Relaxed structures: Pnma Co2Si(100) on F-43m BN(100)

1 cell of Co2Si(100) on 4 of BN(100), with [010] along [001]; the film is strained by +3.4% and −1.3% in the plane and −0.4% along its normal. The learned potential PET-MAD placed the film on the substrate, for up to three pairs of terminations. DFT then relaxed up to 6 Å on each side of the interface, with the rest of the substrate held and the rest of the film rigid, and the same atoms of each slab alone.

The interface (32 B, 20 Co, 32 N and 10 Si atoms), relaxed in r2SCAN+rVV10:
94
Lattice="2.5531 2.5531 0 -5.1061 5.1061 0 0 0 40.32" pbc="T T F"
B 2.55 2.555 7.379
B -0.002 5.108 7.379
N -0.001 1.27 7.763
N -2.554 3.823 7.763
N -0.001 3.839 7.76
N -2.554 6.392 7.76
B -1.276 1.277 8.668
B 1.276 1.277 8.667
B -3.829 3.83 8.668
B -1.277 3.83 8.667
N -1.264 2.553 9.575
N 1.264 2.553 9.575
N -3.817 5.106 9.575
N -1.289 5.106 9.575
B 0 0 10.481
B -2.553 2.553 10.481
B 0.001 2.554 10.482
B -2.552 5.107 10.482
N 0 1.276 11.371
N -2.553 3.83 11.371
N 0 3.83 11.371
N -2.553 6.383 11.371
B -1.276 1.276 12.274
B 1.276 1.276 12.274
B -3.83 3.83 12.274
B -1.277 3.83 12.274
N -1.277 2.553 13.177
N 1.277 2.553 13.177
N -3.83 5.106 13.177
N -1.277 5.106 13.177
B 0 0 14.079
B -2.553 2.553 14.079
B 0 2.553 14.079
B -2.553 5.106 14.079
N 0 1.276 14.982
N -2.553 3.83 14.982
N 0 3.83 14.982
N -2.553 6.383 14.982
B -1.276 1.276 15.885
B 1.276 1.276 15.885
B -3.83 3.83 15.885
B -1.277 3.83 15.885
N -1.277 2.553 16.787
N 1.277 2.553 16.787
N -3.83 5.106 16.787
N -1.277 5.106 16.787
B 0.001 2.55 17.689
B -5.105 5.106 17.687
B -2.554 5.111 17.691
B -0.002 5.104 17.69
N 0.003 1.262 18.583
N -2.564 3.832 18.589
N 0.001 3.825 18.59
N -2.55 6.395 18.593
B -1.246 1.27 19.509
B 1.274 1.278 19.493
B -3.844 3.844 19.521
B -1.295 3.825 19.476
N -1.269 2.541 20.364
N 1.216 2.521 20.387
N -3.759 5.147 20.406
N -1.303 5.096 20.378
B -0.017 2.762 21.073
B -2.535 5.061 21.154
Co -0.03 4.906 21.802
Co 1.224 1.425 22.129
Si -0.542 3.078 23.058
Co -2.195 4.75 23.059
Si -4.379 4.384 23.257
Co -0.889 0.889 23.61
Co -2.599 2.611 24.235
Co -3.623 6.163 24.574
Co -0.232 2.794 25.293
Si -1.916 4.472 25.396
Si -0.628 0.629 25.842
Co -4.081 4.083 25.945
Co -2.323 2.327 26.591
Co 1.206 1.344 26.986
Co -2.141 4.703 27.627
Si -0.461 3.016 27.741
Si -4.292 4.299 28.231
Co -0.866 0.869 28.362
Co -2.596 2.602 28.979
Co -3.595 6.154 29.37
Co -0.218 2.775 30.014
Si -1.891 4.45 30.067
Si -0.641 0.646 30.642
Co -4.047 4.052 30.657
Co -2.343 2.347 31.403
Co -3.821 6.378 31.771
Co -2.147 4.708 32.276
Si -0.434 2.992 32.398
Co -0.84 0.846 32.945
Si -4.342 4.348 32.87

The strained slab of Pnma Co2Si(100) alone (20 Co and 10 Si atoms), relaxed in r2SCAN+rVV10:
30
Lattice="2.5531 2.5531 0 -5.1061 5.1061 0 0 0 24" pbc="T T F"
Co -0.019 5.069 6.543
Co 1.136 1.36 6.811
Si -0.498 2.994 7.361
Co -2.185 4.681 7.63
Si -1.851 6.9 7.569
Co 1.61 3.439 8.097
Co -0.089 5.138 8.788
Co -3.64 6.136 9.088
Co -0.277 2.773 9.739
Si -1.956 4.452 9.908
Si 1.885 3.164 10.331
Co -1.565 6.615 10.472
Co 0.208 4.84 11.111
Co 1.158 1.338 11.492
Co -2.184 4.684 12.137
Si -0.504 2.997 12.251
Si -1.781 6.833 12.741
Co 1.644 3.402 12.872
Co -0.086 5.136 13.489
Co -3.637 6.135 13.88
Co -0.261 2.756 14.524
Si -1.934 4.431 14.577
Si 1.869 3.18 15.152
Co -1.536 6.586 15.167
Co 0.167 4.881 15.913
Co 1.243 1.253 16.281
Co -2.19 4.688 16.786
Si -0.476 2.973 16.908
Si -1.831 6.882 17.38
Co 1.671 3.38 17.455

The interface (32 B, 20 Co, 32 N and 10 Si atoms), relaxed in r2SCAN+rVV10:
94
Lattice="2.5531 2.5531 0 -5.1061 5.1061 0 0 0 40.32" pbc="T T F"
B 2.55 2.555 7.354
B -0.002 5.108 7.354
N -0.001 1.27 7.738
N -2.554 3.823 7.738
N -0.001 3.839 7.735
N -2.554 6.392 7.735
B -1.276 1.277 8.643
B 1.276 1.277 8.642
B -3.829 3.83 8.643
B -1.277 3.83 8.642
N -1.264 2.553 9.55
N 1.264 2.553 9.549
N -3.817 5.106 9.55
N -1.289 5.106 9.549
B 0 0 10.456
B -2.553 2.553 10.456
B 0.001 2.554 10.457
B -2.552 5.107 10.457
N 0 1.276 11.346
N -2.553 3.83 11.346
N 0 3.83 11.346
N -2.553 6.383 11.346
B -1.276 1.276 12.249
B 1.276 1.276 12.249
B -3.83 3.83 12.249
B -1.277 3.83 12.249
N -1.277 2.553 13.152
N 1.277 2.553 13.152
N -3.83 5.106 13.152
N -1.277 5.106 13.152
B 0 0 14.054
B -2.553 2.553 14.054
B 0 2.553 14.054
B -2.553 5.106 14.054
N 0 1.276 14.957
N -2.553 3.83 14.957
N 0 3.83 14.957
N -2.553 6.383 14.957
B -1.276 1.276 15.86
B 1.276 1.276 15.86
B -3.83 3.83 15.86
B -1.277 3.83 15.86
N -1.277 2.553 16.762
N 1.277 2.553 16.762
N -3.83 5.106 16.762
N -1.277 5.106 16.762
B -2.552 2.556 17.647
B 0.008 2.548 17.667
B 2.55 2.555 17.681
B -2.56 5.11 17.662
N -2.557 3.831 18.535
N 0.01 3.831 18.536
N 0.006 1.272 18.602
N -2.567 6.392 18.585
B -1.263 3.834 19.411
B 1.257 3.839 19.474
B -1.278 6.372 19.452
B -3.818 6.377 19.555
N -1.276 2.6 20.326
N -1.285 5.093 20.267
N 1.207 2.595 20.418
N -3.768 5.05 20.431
B -0.05 2.557 21.119
B -2.444 4.87 21.103
Co -2.639 2.772 21.729
Co 1.5 3.493 22.283
Si -4.362 4.635 22.271
Si -0.606 3.173 23.062
Co -2.221 4.981 23.054
Co 1.094 1.435 23.653
Co -2.411 2.465 24.098
Co -4.14 4.226 24.679
Si -0.728 0.766 24.797
Co -0.335 2.943 25.437
Si -2.014 4.643 25.361
Co -3.669 6.297 26.034
Co -2.711 2.78 26.479
Co -0.953 1.017 27.069
Si -4.387 4.454 27.198
Si -0.556 3.176 27.705
Co -2.237 4.864 27.82
Co 1.134 1.489 28.419
Co -2.422 2.49 28.844
Si -0.722 0.792 29.511
Co -4.152 4.222 29.48
Co -0.307 2.93 30.133
Si -1.983 4.606 30.082
Co -3.679 6.3 30.783
Co -2.634 2.704 31.273
Co -0.952 1.022 31.742
Si -4.425 4.496 32.107
Si -0.568 3.191 32.425
Co -2.231 4.854 32.382
Co 1.084 1.54 32.994

The strained slab of Pnma Co2Si(100) alone (20 Co and 10 Si atoms), relaxed in r2SCAN+rVV10:
30
Lattice="2.5531 2.5531 0 -5.1061 5.1061 0 0 0 25.6" pbc="T T F"
Co -2.814 2.913 7.235
Si -4.434 4.534 7.803
Co -0.997 1.096 7.863
Si -0.628 3.28 8.106
Co -2.25 4.902 8.528
Co 1.187 1.465 8.967
Co -2.433 2.533 9.453
Si -0.74 0.84 10.139
Co -4.164 4.263 10.105
Si -2.018 4.67 10.737
Co -0.351 3.003 10.768
Co -3.71 6.362 11.371
Co -2.725 2.826 11.838
Co -0.973 1.071 12.415
Si -4.408 4.506 12.549
Si -0.577 3.228 13.056
Co -2.258 4.916 13.171
Co 1.113 1.541 13.77
Co -2.443 2.542 14.195
Co -4.173 4.274 14.832
Si -0.743 0.844 14.862
Si -2.005 4.658 15.433
Co -0.328 2.982 15.484
Co -3.7 6.352 16.134
Co -2.655 2.756 16.625
Co -0.973 1.075 17.093
Si -4.446 4.548 17.458
Co -2.252 4.907 17.733
Si -0.589 3.243 17.776
Co 1.063 1.593 18.345

The interface (32 B, 20 Co, 32 N and 10 Si atoms), relaxed in r2SCAN+rVV10:
94
Lattice="2.5531 2.5531 0 -5.1061 5.1061 0 0 0 40.32" pbc="T T F"
B 2.55 2.555 7.318
B -0.002 5.108 7.318
N -0.001 1.27 7.702
N -2.554 3.823 7.702
N -0.001 3.839 7.699
N -2.554 6.392 7.699
B -1.276 1.277 8.606
B 1.276 1.277 8.606
B -3.829 3.83 8.606
B -1.277 3.83 8.606
N -1.264 2.553 9.514
N 1.264 2.553 9.513
N -3.817 5.106 9.514
N -1.289 5.106 9.513
B 0 0 10.42
B -2.553 2.553 10.42
B 0.001 2.554 10.42
B -2.552 5.107 10.42
N 0 1.276 11.31
N -2.553 3.83 11.31
N 0 3.83 11.31
N -2.553 6.383 11.31
B -1.276 1.276 12.212
B 1.276 1.276 12.212
B -3.83 3.83 12.212
B -1.277 3.83 12.212
N -1.277 2.553 13.115
N 1.277 2.553 13.115
N -3.83 5.106 13.115
N -1.277 5.106 13.115
B 0 0 14.018
B -2.553 2.553 14.018
B 0 2.553 14.018
B -2.553 5.106 14.018
N 0 1.276 14.92
N -2.553 3.83 14.92
N 0 3.83 14.92
N -2.553 6.383 14.92
B -1.276 1.276 15.823
B 1.276 1.276 15.823
B -3.83 3.83 15.823
B -1.277 3.83 15.823
N -1.277 2.553 16.726
N 1.277 2.553 16.726
N -3.83 5.106 16.726
N -1.277 5.106 16.726
B 0.001 2.558 17.625
B -5.103 5.103 17.627
B -2.557 5.103 17.63
B -0.001 5.106 17.626
N 0.009 1.272 18.522
N -2.56 3.826 18.53
N 0.001 3.838 18.523
N -2.556 6.38 18.538
B -1.268 1.295 19.415
B 1.269 1.278 19.433
B -1.286 3.834 19.439
B -1.271 6.36 19.444
N -1.224 2.547 20.277
N 1.254 2.58 20.344
N -3.827 5.088 20.336
N -1.308 5.095 20.356
B -0.04 2.679 21.122
B -2.568 5.152 21.126
Si 2.501 2.525 21.706
Co 0.135 4.905 21.776
Co -3.3 5.836 22.835
Si -1.697 4.132 22.85
Co -0.099 2.426 23.038
Co -1.075 6.076 23.757
Co 2.312 2.749 24.164
Si 0.616 4.346 24.306
Co -1.522 3.955 25.097
Si -3.245 5.723 25.081
Co 0.231 2.238 25.609
Co -1.341 6.356 26.099
Co 0.425 4.577 26.668
Si 2.083 2.93 26.786
Si -1.743 4.195 27.321
Co -3.424 5.883 27.436
Co -0.063 2.519 28.066
Co -1.029 6.036 28.44
Co 2.31 2.699 29.091
Si 0.642 4.367 29.206
Si -3.181 5.636 29.655
Co -1.506 3.961 29.834
Co 0.244 2.21 30.462
Co -1.325 6.333 30.778
Co 0.389 4.621 31.459
Si 2.023 2.986 31.922
Co -3.414 5.87 31.963
Si -1.716 4.175 32.193
Co -0.078 2.535 32.725
Co -1.25 6.262 33.02

The strained slab of Pnma Co2Si(100) alone (20 Co and 10 Si atoms), relaxed in r2SCAN+rVV10:
30
Lattice="2.5531 2.5531 0 -5.1061 5.1061 0 0 0 24" pbc="T T F"
Co 0.415 4.586 6.541
Si 2.012 2.99 6.606
Si -1.727 4.175 7.057
Co -3.439 5.888 7.217
Co -0.007 2.455 7.717
Co -1.083 6.084 8.072
Co 2.307 2.695 8.826
Si 0.608 4.394 8.832
Si -3.195 5.643 9.414
Co -1.526 3.974 9.476
Co 0.227 2.221 10.105
Co -1.347 6.348 10.506
Co 0.406 4.594 11.118
Si 2.071 2.932 11.273
Si -1.753 4.197 11.753
Co -3.434 5.885 11.868
Co -0.073 2.521 12.499
Co -1.039 6.038 12.872
Co 2.3 2.701 13.523
Si 0.633 4.369 13.639
Si -3.191 5.638 14.088
Co -1.516 3.963 14.267
Co 0.234 2.212 14.895
Co -1.335 6.335 15.21
Co 0.38 4.623 15.892
Si 2.013 2.989 16.355
Co -3.424 5.872 16.396
Si -1.726 4.177 16.626
Co -0.088 2.537 17.158
Co -1.26 6.264 17.452
